Relaxed crystal structures

YbAgSb (Pnma), relaxed in r2SCAN:
{"group": "Pnma", "cell": {"a": 7.575, "b": 4.526, "c": 8.511}, "sites": [["Yb", "4c", 0.0267, 0.25, 0.6968], ["Ag", "4c", 0.1397, 0.25, 0.0659], ["Sb", "4c", 0.251, 0.25, 0.3865]]}

BaAgZnSb2 (P4/nmm), relaxed in r2SCAN:
{"group": "P4/nmm", "origin": 2, "cell": {"a": 4.556, "c": 13.418}, "sites": [["Ba", "2c", 0.25, 0.25, 0.7579], ["Ag", "2a", 0.75, 0.25, 0], ["Zn", "2b", 0.75, 0.25, 0.5], ["Sb", "2c", 0.25, 0.25, 0.1219], ["Sb", "2c", 0.25, 0.25, 0.3836]]}

SrAgSb (P63/mmc), no spin, relaxed in r2SCAN:
{"group": "P6_3/mmc", "cell": {"a": 4.781, "c": 8.669}, "sites": [["Sr", "2a", 0, 0, 0], ["Ag", "2c", "1/3", "2/3", 0.25], ["Sb", "2d", "1/3", "2/3", 0.75]]}

YbAgSb (P63mc), relaxed in r2SCAN:
{"group": "P6_3mc", "cell": {"a": 4.728, "c": 7.548}, "sites": [["Yb", "2a", 0, 0, 0], ["Ag", "2b", "1/3", "2/3", 0.3086], ["Sb", "2b", "1/3", "2/3", 0.7189]]}

SrYbAg2Sb2 (P3m1), no spin, relaxed in r2SCAN:
{"group": "P3m1", "cell": {"a": 4.747, "c": 8.176}, "sites": [["Yb", "1a", 0, 0, 0], ["Sr", "1a", 0, 0, 0.5027], ["Ag", "1b", "1/3", "2/3", 0.2308], ["Sb", "1b", "1/3", "2/3", 0.7526], ["Ag", "1c", "2/3", "1/3", 0.8061], ["Sb", "1c", "2/3", "1/3", 0.2274]]}

EuYbAg2Sb2 (P3m1), relaxed in r2SCAN:
{"group": "P3m1", "cell": {"a": 4.749, "c": 7.857}, "sites": [["Yb", "1a", 0, 0, 0], ["Eu", "1a", 0, 0, 0.5025], ["Ag", "1b", "1/3", "2/3", 0.268], ["Sb", "1b", "1/3", "2/3", 0.735], ["Ag", "1c", "2/3", "1/3", 0.8124], ["Sb", "1c", "2/3", "1/3", 0.219]]}

Yb2AgAuSb2 (P3m1), no spin, relaxed in r2SCAN:
{"group": "P3m1", "cell": {"a": 4.7, "c": 7.588}, "sites": [["Yb", "1a", 0, 0, 0], ["Yb", "1a", 0, 0, 0.5053], ["Ag", "1b", "1/3", "2/3", 0.3118], ["Sb", "1b", "1/3", "2/3", 0.7216], ["Au", "1c", "2/3", "1/3", 0.8171], ["Sb", "1c", "2/3", "1/3", 0.2247]]}

EuAgSb (P63/mmc), relaxed in r2SCAN:
{"group": "P6_3/mmc", "cell": {"a": 4.762, "c": 8.281}, "sites": [["Eu", "2a", 0, 0, 0], ["Ag", "2c", "1/3", "2/3", 0.25], ["Sb", "2d", "1/3", "2/3", 0.75]]}

Yb2CuAgSb2 (P3m1), no spin, relaxed in r2SCAN:
{"group": "P3m1", "cell": {"a": 4.619, "c": 7.459}, "sites": [["Yb", "1a", 0, 0, 0], ["Yb", "1a", 0, 0, 0.5101], ["Ag", "1b", "1/3", "2/3", 0.3157], ["Sb", "1b", "1/3", "2/3", 0.7386], ["Cu", "1c", "2/3", "1/3", 0.8191], ["Sb", "1c", "2/3", "1/3", 0.2192]]}

Eu2AgAuSb2 (P-6m2), relaxed in r2SCAN:
{"group": "P-6m2", "cell": {"a": 4.727, "c": 8.381}, "sites": [["Eu", "2g", 0, 0, 0.2514], ["Ag", "1c", "1/3", "2/3", 0], ["Au", "1f", "2/3", "1/3", 0.5], ["Sb", "1d", "1/3", "2/3", 0.5], ["Sb", "1e", "2/3", "1/3", 0]]}
